Relaxed point defects in Fe3Ti4Co (R-3m)

Each is one defect in a periodic cell, named by the atoms that it adds and removes. Nearby atoms may have rearranged, and its site needn't be the most stable one. Unless it was free, the lattice is the bulk crystal's, which may come from another functional.

One Ti vacancy (Co7Fe21Ti27, net moment 10.8 μB), relaxed in r2SCAN:
55
Lattice="-2.0966 -6.0524 6.8517 -6.2898 -1.2105 -6.8517 4.1932 -4.8419 -6.8517" pbc="T T T"
Fe -2.097 -6.052 -11.141
Ti -2.094 -8.36 -9.402
Ti -4.097 -4.901 -9.402
Ti -0.099 -4.896 -9.402
Ti -4.181 -7.264 -7.681
Ti -0.005 -7.252 -7.681
Ti -2.104 -3.641 -7.681
Fe -2.098 -8.491 -6.838
Fe -4.208 -4.832 -6.838
Fe 0.016 -4.834 -6.838
Fe 4.193 -4.842 -6.85
Ti -2.097 -6.052 -6.065
Ti -4.199 -9.717 -5.992
Ti 2.127 -6.041 -5.992
Ti -4.219 -2.4 -5.992
Fe -2.12 -10.911 -5.106
Fe -4.194 -7.262 -5.139
Fe 0 -7.264 -5.139
Fe -6.292 -3.603 -5.106
Fe -2.096 -3.631 -5.139
Fe 2.122 -3.644 -5.106
Ti -2.096 -8.474 -4.296
Ti -4.194 -4.842 -4.296
Ti 0 -4.841 -4.296
Co -4.193 -9.675 -3.442
Co -0.024 -9.697 -3.419
Co -2.097 -6.052 -3.446
Co 2.088 -6.057 -3.442
Co -6.29 -6.025 -3.419
Co -4.186 -2.426 -3.442
Co 0.023 -2.435 -3.419
Ti -4.195 -7.265 -2.557
Ti 0.002 -7.263 -2.557
Ti -2.097 -3.629 -2.557
Fe -6.281 -8.486 -1.723
Fe -2.107 -8.488 -1.726
Fe 2.103 -8.459 -1.723
Fe -4.201 -4.826 -1.726
Fe 0.018 -4.843 -1.726
Fe -2.112 -1.212 -1.723
Ti -0.014 -9.691 -0.857
Ti -2.097 -6.052 -0.852
Ti -6.289 -6.037 -0.857
Ti 0.013 -2.43 -0.857
Fe -4.198 -7.269 -0.003
Fe 0.008 -7.263 -0.003
Fe -2.1 -3.625 -0.003
Ti -2.098 -8.47 0.844
Ti -4.19 -4.843 0.844
Ti -0.003 -4.845 0.844
Fe -2.097 -6.052 1.722
Ti -4.196 -7.262 2.562
Ti 0 -7.266 2.562
Ti -2.094 -3.63 2.562
Ti -2.097 -6.052 4.298

One Fe vacancy (Co7Fe20Ti28, net moment 6.4 μB), relaxed in r2SCAN:
55
Lattice="-2.0966 -6.0524 6.8517 -6.2898 -1.2105 -6.8517 4.1932 -4.8419 -6.8517" pbc="T T T"
Fe -2.097 -6.052 -13.684
Ti -2.097 -6.052 -11.119
Ti -2.096 -8.431 -9.385
Ti -4.157 -4.863 -9.385
Ti -0.037 -4.862 -9.385
Ti -4.16 -7.245 -7.703
Ti -0.032 -7.243 -7.703
Ti -2.098 -3.669 -7.703
Fe -2.095 -8.493 -6.837
Fe -4.211 -4.834 -6.837
Fe 0.016 -4.831 -6.837
Ti -2.097 -6.052 -6.059
Ti -4.196 -9.683 -6.009
Ti 2.097 -6.055 -6.009
Ti -4.191 -2.419 -6.009
Fe -2.101 -10.904 -5.117
Fe -4.191 -7.258 -5.14
Fe -0.005 -7.263 -5.14
Fe -6.296 -3.623 -5.117
Fe -2.093 -3.636 -5.14
Fe 2.107 -3.63 -5.117
Ti -2.094 -8.471 -4.295
Ti -4.193 -4.845 -4.295
Ti -0.003 -4.841 -4.295
Co -4.194 -9.655 -3.445
Co -0.014 -9.692 -3.417
Co -2.097 -6.052 -3.441
Co 2.072 -6.067 -3.445
Co -6.29 -6.036 -3.417
Co -4.168 -2.435 -3.445
Co 0.015 -2.429 -3.417
Ti -4.194 -7.263 -2.551
Ti 0 -7.263 -2.551
Ti -2.096 -3.631 -2.551
Fe -6.286 -8.482 -1.718
Fe -2.102 -8.483 -1.722
Fe 2.103 -8.466 -1.718
Fe -4.199 -4.832 -1.722
Fe 0.011 -4.842 -1.722
Fe -2.106 -1.209 -1.718
Ti 0 -9.683 -0.843
Ti -6.289 -6.053 -0.843
Ti -2.097 -6.052 -0.847
Ti -0.001 -2.422 -0.843
Fe -4.193 -7.274 -0.005
Fe 0.009 -7.257 -0.005
Fe -2.106 -3.627 -0.005
Ti -2.099 -8.471 0.843
Ti -4.191 -4.841 0.843
Ti -0.001 -4.845 0.843
Fe -2.097 -6.052 1.721
Ti -4.192 -7.262 2.558
Ti -0.002 -7.263 2.558
Ti -2.096 -3.633 2.558
Ti -2.097 -6.052 4.302

One Co vacancy (Co6Fe21Ti28, net moment 5.8 μB), relaxed in r2SCAN:
55
Lattice="-2.0966 -6.0524 6.8517 -6.2898 -1.2105 -6.8517 4.1932 -4.8419 -6.8517" pbc="T T T"
Ti -2.097 -6.052 -11.146
Ti -2.096 -8.474 -9.408
Ti -4.194 -4.842 -9.408
Ti 0 -4.841 -9.408
Fe -2.097 -6.052 -8.561
Ti -4.192 -7.265 -7.699
Ti 0.001 -7.261 -7.699
Ti -2.099 -3.632 -7.699
Fe -2.101 -8.468 -6.844
Fe -4.187 -4.841 -6.844
Fe -0.002 -4.848 -6.844
Ti -4.189 -9.683 -6.007
Ti -2.097 -6.052 -5.957
Ti 2.094 -6.049 -6.007
Ti -4.195 -2.425 -6.007
Fe -4.215 -7.274 -5.15
Fe 0.02 -7.276 -5.15
Fe -2.095 -3.607 -5.15
Fe -2.097 -10.883 -5.126
Fe -6.28 -3.637 -5.126
Fe 2.087 -3.637 -5.126
Ti -2.097 -8.413 -4.281
Ti -4.141 -4.872 -4.281
Ti -0.052 -4.873 -4.281
Co -4.189 -9.676 -3.425
Co -0.004 -9.676 -3.426
Co -6.281 -6.052 -3.426
Co 2.088 -6.052 -3.425
Co -4.189 -2.428 -3.425
Co -0.004 -2.428 -3.426
Ti -4.141 -7.232 -2.571
Ti -0.053 -7.233 -2.571
Ti -2.096 -3.692 -2.571
Fe -6.28 -8.467 -1.726
Fe -2.098 -8.497 -1.702
Fe 2.087 -8.468 -1.726
Fe -4.214 -4.829 -1.702
Fe 0.022 -4.831 -1.702
Fe -2.096 -1.222 -1.726
Ti -2.097 -6.052 -0.895
Ti 0.001 -9.68 -0.845
Ti -6.287 -6.056 -0.845
Ti -0.004 -2.422 -0.845
Fe -4.191 -7.257 -0.008
Fe -0.007 -7.264 -0.008
Fe -2.092 -3.637 -0.008
Fe 0 0 0
Ti -2.094 -8.473 0.847
Ti -4.194 -4.844 0.847
Ti -0.002 -4.84 0.847
Fe -2.097 -6.052 1.71
Ti -4.193 -7.264 2.556
Ti 0.001 -7.263 2.556
Ti -2.097 -3.631 2.556
Ti -2.097 -6.052 4.295
